Relaxed structures from a DFT study of interstitial F in amorphous Ga2O3

They can include metastable forms and reference structures, such as a clean host or a free molecule. Learned potentials proposed many of the starting structures, and made any amorphous part.

A periodic cell (FGa72O108, charge -1), relaxed in r2SCAN:
181
Lattice="12.9124 0 0 0 12.9124 0 0 0 12.9124" pbc="T T T"
Ga 4.477 5.101 0.036
Ga 10.256 6.563 0.022
O 4.223 6.922 0.271
O 4.307 3.222 0.401
Ga 7.728 1.947 0.633
Ga 0.332 3.312 0.683
O 11.371 3.387 0.929
O 0.215 8.845 0.851
O 7.434 10.211 0.948
Ga 8.213 11.847 0.92
O 0.961 1.63 0.959
O 9.236 5.135 1.067
O 7.027 0.303 1.187
Ga 0.926 10.495 1.229
O 2.742 10.953 1.231
Ga 7.436 5.059 1.36
O 11.433 6.271 1.444
Ga 0.375 6.45 1.363
Ga 10.849 0.37 1.546
O 0.236 12.205 1.567
O 9.311 1.491 1.697
O 6.894 3.301 1.706
O 1.059 4.66 1.705
Ga 4.155 9.837 1.694
O 9.923 11.652 1.723
Ga 3.652 12.555 1.708
Ga 5.041 3.187 2.123
O 4.406 5.092 2.057
Ga 4.749 7.083 2.14
Ga 10.656 4.599 2.232
O 5.631 8.79 2.186
O 4.78 1.244 2.293
O 3.167 8.306 2.283
O 6.823 6.436 2.379
O 5.021 11.464 2.424
Ga 0.733 0.802 2.707
Ga 6.309 0.076 2.897
O 11.736 0.987 3.003
Ga 6.887 9.896 2.96
O 2.542 0.178 3.086
O 0.513 7.107 3.112
O 1.005 10.122 3.204
O 7.689 11.633 3.225
Ga 1.758 8.46 3.397
Ga 9.464 10.964 3.421
Ga 8.964 1.889 3.488
O 9.543 3.621 3.466
Ga 0.807 4.26 3.505
O 11.968 4.838 3.637
O 8.647 9.304 3.621
O 1.199 2.487 3.712
O 4.268 3.193 3.834
O 7.219 1.492 3.883
Ga 3.787 1.356 4.013
O 9.786 6.314 4.008
O 4.71 6.69 4.042
Ga 11.76 6.738 4.035
Ga 3.886 5.004 4.171
Ga 6.528 6.421 4.184
O 11.137 8.504 4.375
O 2.052 5.209 4.5
Ga 1.516 11.329 4.513
O 10.883 11.29 4.538
O 5.279 0.155 4.606
O 0.546 12.89 4.638
Ga 11.555 0.249 4.807
O 9.764 0.885 4.832
O 7.199 4.805 4.757
Ga 9.053 4.783 4.778
Ga 9.258 7.949 4.803
O 5.99 10.071 4.756
O 3.161 10.635 5.033
O 2.159 8.057 5.186
Ga 4.804 11.401 5.212
O 7.353 7.621 5.292
Ga 11.718 9.862 5.449
Ga 1.172 1.787 5.467
O 2.92 1.102 5.614
Ga 6.606 1.245 5.654
O 12.227 1.868 5.737
O 12.488 6.426 5.814
Ga 1.424 6.49 5.779
O 4.713 4.947 5.931
O 0.492 10.471 5.86
O 7.81 2.702 6.244
Ga 6.267 3.939 6.213
Ga 6.36 8.914 6.162
O 9.893 4.513 6.405
O 5.299 2.291 6.493
O 9.846 7.362 6.51
Ga 2.914 9.253 6.453
O 7.656 0.009 6.615
Ga 9.389 0.592 6.612
O 1.759 2.926 6.852
O 4.628 8.594 6.904
O 10.956 12.547 6.902
Ga 11.181 5.737 6.982
O 5.099 11.882 7.02
Ga 3.499 2.059 7.192
O 7.522 9.909 7.214
Ga 11.785 2.556 7.33
O 2.161 5.715 7.263
O 11.664 9.415 7.306
Ga 3.943 5.326 7.523
Ga 8.679 3.655 7.573
O 7.2 4.873 7.588
Ga 6.813 11.574 7.607
O 9.957 2.043 7.748
O 12.284 4.288 7.659
O 1.491 8.389 7.727
Ga 0.603 10.075 7.699
O 2.489 10.662 7.665
Ga 10.465 8.202 7.996
Ga 1.225 4.286 8.054
O 3.819 3.662 8.341
O 3.204 0.632 8.37
Ga 3.86 11.553 8.503
Ga 11.787 12.72 8.523
O 12.543 1.517 8.672
O 4.859 6.321 8.705
O 10.78 6.407 8.705
O 6.741 7.995 8.788
Ga 4.928 8.479 8.822
Ga 6.666 6.019 8.927
O 0.005 11.339 9.003
O 5.166 10.313 9.136
Ga 7.783 9.55 9.205
O 7.745 11.565 9.177
O 9.107 3.785 9.396
O 9.547 8.872 9.368
Ga 1.774 7.808 9.457
Ga 9.806 1.863 9.692
O 1.432 3.497 9.664
O 1.198 6.121 9.704
O 10.475 0.067 9.82
O 7.992 1.39 9.918
Ga 9.717 5.501 9.929
O 3.517 8.188 10.037
Ga 2.631 0.779 10.115
Ga 4.245 3.727 10.12
O 6.071 4.059 10.13
O 7.985 6.129 10.233
O 3.269 11.936 10.322
Ga 0.081 2.457 10.399
O 0.462 8.858 10.384
O 3.883 2.006 10.744
Ga 12.849 10.591 10.717
Ga 7.507 12.603 10.692
O 11.133 2.577 10.801
Ga 7.303 2.926 10.822
O 1.016 0.947 11.033
O 8.12 9.812 11.102
Ga 1.505 5.081 11.156
O 3.416 4.889 11.343
Ga 9.807 8.969 11.28
O 11.029 10.537 11.263
O 6.013 8.154 11.535
Ga 10.466 12.251 11.52
O 10.482 5.244 11.563
O 6.157 11.691 11.56
Ga 4.324 11.546 11.741
Ga 7.241 6.826 11.823
O 0.418 3.737 11.859
O 11.205 7.878 11.884
Ga 4.074 8.205 11.857
O 6.451 1.753 12.035
Ga 0.176 8.114 12.087
O 0.77 11.311 12.139
O 8.755 12.483 12.101
O 8.656 2.944 12.187
F 2.32 8.696 12.229
Ga 6.63 9.853 12.228
Ga 10.41 3.534 12.258
Ga 4.664 1.704 12.387
O 0.861 6.425 12.49
O 8.777 7.592 12.476
O 4.636 9.928 12.635
Ga 0.456 0.144 12.733
O 11.45 0.39 12.686
O 6.457 5.371 12.688
O 3.861 0.112 12.822

A periodic cell (FGa72O108, charge -1), relaxed in HSE06:
181
Lattice="12.9124 0 0 0 12.9124 0 0 0 12.9124" pbc="T T T"
Ga 4.488 5.108 0.017
Ga 10.255 6.56 0.018
O 4.255 6.936 0.246
O 4.308 3.222 0.386
Ga 7.725 1.947 0.659
Ga 0.317 3.317 0.678
O 0.218 8.885 0.826
O 11.361 3.404 0.922
O 7.44 10.205 0.947
Ga 8.22 11.838 0.943
O 0.93 1.637 0.958
O 9.228 5.138 1.071
O 7.048 0.297 1.204
Ga 0.938 10.508 1.23
O 2.754 10.95 1.244
Ga 7.427 5.067 1.347
O 11.417 6.27 1.448
Ga 0.356 6.418 1.374
Ga 10.839 0.366 1.557
O 0.251 12.209 1.565
O 9.311 1.487 1.722
O 6.89 3.313 1.707
O 1.039 4.644 1.724
Ga 4.162 9.831 1.695
O 9.928 11.645 1.739
Ga 3.663 12.554 1.71
O 4.425 5.101 1.998
Ga 5.033 3.209 2.105
Ga 4.751 7.069 2.126
Ga 10.641 4.601 2.235
O 5.629 8.785 2.197
O 4.803 1.261 2.287
O 3.178 8.297 2.288
O 6.822 6.431 2.382
O 5.023 11.466 2.426
Ga 0.732 0.8 2.702
Ga 6.316 0.085 2.903
O 2.553 0.232 3.049
O 11.734 0.961 3.013
Ga 6.888 9.895 2.953
O 0.501 7.111 3.103
O 1.015 10.106 3.202
O 7.697 11.624 3.214
Ga 1.763 8.445 3.392
Ga 9.465 10.951 3.428
Ga 8.972 1.879 3.515
O 9.541 3.616 3.477
Ga 0.789 4.254 3.52
O 11.957 4.847 3.635
O 8.642 9.301 3.631
O 1.163 2.484 3.726
O 4.24 3.215 3.808
O 7.234 1.476 3.909
Ga 3.796 1.369 3.994
O 9.779 6.31 4.016
O 4.702 6.648 4.029
Ga 11.754 6.741 4.037
Ga 3.866 4.994 4.226
Ga 6.521 6.414 4.178
O 11.127 8.499 4.386
O 2.032 5.209 4.514
Ga 1.496 11.295 4.524
O 5.277 0.166 4.585
O 10.872 11.279 4.558
O 0.555 12.866 4.62
O 5.981 10.088 4.738
Ga 11.553 0.231 4.808
O 7.19 4.81 4.772
Ga 9.04 4.781 4.777
Ga 9.249 7.94 4.804
O 9.765 0.875 4.862
O 3.154 10.638 5.029
O 2.15 8.054 5.193
Ga 4.793 11.416 5.185
O 7.337 7.624 5.281
Ga 1.175 1.748 5.456
Ga 11.704 9.85 5.466
O 2.93 1.098 5.595
Ga 6.601 1.228 5.677
O 12.24 1.803 5.763
O 12.479 6.427 5.817
Ga 1.413 6.494 5.796
O 0.477 10.456 5.866
O 4.694 4.94 5.964
Ga 6.368 8.94 6.131
Ga 6.259 3.941 6.226
O 7.78 2.704 6.266
O 9.873 4.508 6.402
O 5.286 2.294 6.482
O 9.837 7.361 6.51
Ga 2.913 9.263 6.451
Ga 9.368 0.538 6.634
O 7.625 12.911 6.66
O 1.768 2.886 6.837
O 4.638 8.629 6.889
O 10.934 12.514 6.935
Ga 11.174 5.712 6.969
O 5.071 11.948 6.972
Ga 3.504 2.047 7.18
O 7.516 9.925 7.195
Ga 11.755 2.522 7.326
O 2.14 5.69 7.27
O 11.676 9.392 7.312
Ga 8.668 3.649 7.574
O 12.28 4.254 7.599
O 7.197 4.883 7.591
Ga 3.927 5.323 7.561
O 2.483 10.683 7.65
O 9.94 2.015 7.749
O 1.524 8.412 7.747
Ga 0.603 10.076 7.705
Ga 6.732 11.541 7.656
Ga 1.214 4.231 7.998
Ga 10.486 8.175 7.993
O 3.188 0.64 8.378
O 3.796 3.653 8.356
Ga 3.836 11.619 8.455
Ga 11.776 12.714 8.54
O 12.519 1.517 8.684
O 4.876 6.349 8.684
O 10.779 6.379 8.69
O 6.751 8.049 8.79
Ga 4.957 8.569 8.791
Ga 6.684 6.099 8.866
O 5.223 10.42 9.015
O 0.001 11.336 9.005
Ga 7.846 9.571 9.188
O 7.78 11.557 9.165
O 9.125 3.776 9.378
O 9.579 8.859 9.365
Ga 1.822 7.872 9.492
Ga 9.807 1.86 9.696
O 1.372 3.556 9.652
O 10.48 0.068 9.846
O 1.251 6.208 9.763
O 8.004 1.369 9.948
Ga 9.704 5.489 9.918
O 3.578 8.286 10.018
Ga 2.628 0.762 10.134
Ga 4.249 3.702 10.13
O 6.064 3.992 10.147
O 7.975 6.138 10.196
O 3.296 11.934 10.315
Ga 0.072 2.474 10.403
O 0.479 8.884 10.405
Ga 12.86 10.605 10.727
Ga 7.542 12.567 10.692
O 3.869 1.99 10.756
O 11.125 2.58 10.813
Ga 7.282 2.877 10.851
O 1.013 0.969 11.031
O 8.153 9.813 11.094
Ga 1.511 5.097 11.151
O 3.42 4.876 11.338
Ga 9.831 8.967 11.28
O 11.045 10.539 11.269
O 6.043 8.175 11.529
O 6.172 11.666 11.536
Ga 10.471 12.243 11.538
O 10.449 5.241 11.558
Ga 4.341 11.55 11.743
Ga 7.252 6.827 11.799
Ga 4.112 8.223 11.849
O 0.434 3.746 11.861
O 11.212 7.871 11.888
O 6.446 1.727 12.069
Ga 0.181 8.107 12.092
O 0.786 11.347 12.127
O 8.762 12.453 12.117
O 8.645 2.931 12.201
F 2.342 8.651 12.199
Ga 6.661 9.855 12.222
Ga 10.39 3.536 12.26
Ga 4.66 1.7 12.396
O 0.846 6.422 12.518
O 8.786 7.585 12.455
O 4.647 9.936 12.635
Ga 0.447 0.157 12.737
O 11.445 0.381 12.705
O 6.47 5.385 12.672
O 3.877 0.101 12.825
